Relaxed surfaces of Hf2V2C3 (R-3m)

Miller indices refer to the conventional cell with roughly a = 3.1 Å, c = 28.5 Å. A slab's termination, or an adsorbate's site, needn't be the most stable one. Unless it was free, the lattice is the bulk crystal's, which may come from another functional.

A (10-17) slab with Hf2 beyond the crystal's formula (C30Hf22V20), relaxed in r2SCAN:
72
Lattice="3.1315 0 0 0 23.3691 0 0 0 26.8466" pbc="T T F"
C 1.566 2.749 7.492
Hf 0 4.228 7.583
Hf 1.566 16.424 7.646
Hf 0 1.09 7.68
C 1.566 22.809 7.737
C 0 17.992 7.758
V 0 21.607 7.988
V 1.566 19.332 8.173
C 0 4.43 9.727
C 1.566 15.968 9.789
C 0 1.044 9.914
Hf 1.566 2.733 9.85
Hf 1.566 6.123 9.939
Hf 0 14.31 9.893
V 1.566 23.084 9.9
C 0 7.842 10.11
C 1.566 12.627 10.058
Hf 0 17.618 10.053
C 1.566 19.36 10.096
V 0 11.426 10.294
V 0 20.731 10.337
V 1.566 9.104 10.535
V 0 1.18 11.98
C 1.566 2.519 12.115
Hf 0 4.234 12.082
C 1.566 5.847 12.165
V 1.566 12.865 12.177
C 0 14.187 12.207
Hf 1.566 15.854 12.182
C 0 17.484 12.249
Hf 0 7.445 12.406
Hf 1.566 19.105 12.361
C 0 20.827 12.369
C 1.566 9.155 12.487
V 1.566 22.159 12.53
V 0 10.516 12.697
V 1.566 2.572 14.149
V 0 14.298 14.317
C 0 3.933 14.36
Hf 1.566 5.643 14.44
C 1.566 15.63 14.478
Hf 0 17.353 14.485
C 1.566 18.973 14.597
C 1.566 22.27 14.639
V 0 0.223 14.67
C 0 7.241 14.682
C 0 10.569 14.732
Hf 0 20.603 14.665
Hf 1.566 8.854 14.764
V 1.566 11.908 14.867
V 0 3.985 16.312
V 1.566 15.726 16.51
V 1.566 1.662 16.552
C 1.566 5.247 16.737
C 0 0.462 16.788
C 0 17.098 16.751
Hf 1.566 18.839 16.794
Hf 0 6.966 16.907
C 1.566 12.044 16.932
V 0 13.374 16.946
Hf 0 10.355 16.996
Hf 1.566 22.148 16.953
C 1.566 8.658 17.119
C 0 20.489 17.058
V 0 17.126 18.673
V 1.566 14.85 18.858
C 0 13.648 19.11
C 1.566 18.466 19.088
Hf 1.566 11.999 19.166
Hf 0 20.033 19.2
Hf 1.566 8.861 19.264
C 0 10.339 19.355

A (10-17) slab with CHf2 beyond the crystal's formula (C28Hf20V18), relaxed in r2SCAN:
66
Lattice="3.1315 0 0 0 23.3691 0 0 0 24.5667" pbc="T T F"
C 1.566 2.847 7.518
Hf 0 1.221 7.653
Hf 0 4.44 7.699
C 1.566 6.307 7.748
C 0 14.247 7.666
C 0 17.75 7.725
C 1.566 22.852 7.678
Hf 1.566 15.967 7.764
Hf 1.566 12.744 7.901
V 0 21.671 7.94
V 0 7.49 8.121
V 1.566 19.024 8.052
V 1.566 23.096 9.846
C 0 1.052 9.9
Hf 1.566 2.72 9.894
C 0 4.352 9.898
C 0 7.726 10.041
C 1.566 15.929 9.956
C 1.566 19.265 9.982
Hf 1.566 5.941 10.062
C 1.566 12.633 10.102
Hf 0 14.318 10.051
Hf 0 17.524 10.056
V 0 11.345 10.172
V 0 20.636 10.172
V 1.566 9.075 10.394
V 0 1.137 11.998
C 1.566 2.499 12.189
Hf 0 4.192 12.191
V 1.566 12.869 12.239
C 0 20.804 12.234
C 1.566 5.81 12.283
C 0 14.185 12.332
Hf 1.566 15.876 12.272
C 0 17.494 12.283
Hf 1.566 19.113 12.294
V 1.566 22.12 12.328
Hf 0 7.428 12.376
C 1.566 9.12 12.378
V 0 10.482 12.569
V 1.566 2.544 14.172
V 0 0.275 14.395
V 0 14.353 14.395
C 0 3.894 14.526
Hf 1.566 5.679 14.505
Hf 0 17.465 14.51
Hf 0 20.671 14.516
C 1.566 22.355 14.464
C 1.566 15.724 14.585
C 1.566 19.06 14.611
C 0 7.268 14.669
Hf 1.566 8.9 14.672
C 0 10.568 14.667
V 1.566 11.892 14.721
V 0 4.13 16.445
V 1.566 15.965 16.515
V 0 13.317 16.627
Hf 1.566 22.245 16.666
C 1.566 5.312 16.819
C 0 17.238 16.842
Hf 1.566 19.022 16.803
Hf 0 7.179 16.868
Hf 0 10.399 16.914
C 1.566 12.137 16.889
C 0 20.741 16.901
C 1.566 8.772 17.049
